Relaxed crystal structures

Ge3As2Te6 (R-3m), relaxed in rev-vdW-DF2:
{"group": "R-3m", "cell": {"a": 4.167, "c": 60.058}, "sites": [["Ge", "3a", 0, 0, 0], ["Ge", "6c", 0, 0, 0.2746], ["As", "6c", 0, 0, 0.4515], ["Te", "6c", 0, 0, 0.0874], ["Te", "6c", 0, 0, 0.1894], ["Te", "6c", 0, 0, 0.3625]]}

BeSiAs2 (I-42d), relaxed in rev-vdW-DF2:
{"group": "I-42d", "cell": {"a": 5.344, "c": 10.678}, "sites": [["Be", "4a", 0, 0, 0], ["Si", "4b", 0, 0, 0.5], ["As", "8d", 0.23, 0.25, 0.125]]}

ScAsTe (Pnma), relaxed in rev-vdW-DF2:
{"group": "Pnma", "cell": {"a": 7.211, "b": 3.921, "c": 9.417}, "sites": [["Sc", "4c", 0.2378, 0.25, 0.1586], ["As", "4c", 0.1042, 0.25, 0.4583], ["Te", "4c", 0.078, 0.25, 0.851]]}

BeSnAs2 (I-42d), relaxed in rev-vdW-DF2:
{"group": "I-42d", "cell": {"a": 5.624, "c": 11.318}, "sites": [["Be", "4a", 0, 0, 0], ["Sn", "4b", 0, 0, 0.5], ["As", "8d", 0.1936, 0.25, 0.125]]}

Cs2SiAs2 (Ibam), relaxed in rev-vdW-DF2:
{"group": "Ibam", "cell": {"a": 7.557, "b": 14.441, "c": 6.458}, "sites": [["Cs", "8j", 0.1642, 0.3543, 0], ["Si", "4a", 0, 0, 0.25], ["As", "8j", 0.1564, 0.0927, 0]]}

CaZn2As2 (P-3m1), relaxed in rev-vdW-DF2:
{"group": "P-3m1", "cell": {"a": 4.158, "c": 6.955}, "sites": [["Ca", "1a", 0, 0, 0], ["Zn", "2d", "1/3", "2/3", 0.3684], ["As", "2d", "1/3", "2/3", 0.7439]]}

Na2SiAs2 (Ibam), relaxed in rev-vdW-DF2:
{"group": "Ibam", "cell": {"a": 6.525, "b": 11.713, "c": 6.283}, "sites": [["Na", "8j", 0.1501, 0.3615, 0], ["Si", "4a", 0, 0, 0.25], ["As", "8j", 0.1899, 0.1113, 0]]}

Be3As2 (Ia-3), no spin, relaxed in rev-vdW-DF2:
{"group": "Ia-3", "cell": {"a": 10.587}, "sites": [["Be", "48e", 0.3793, 0.1298, 0.3735], ["As", "8b", 0.25, 0.25, 0.25], ["As", "24d", 0.996, 0, 0.25]]}
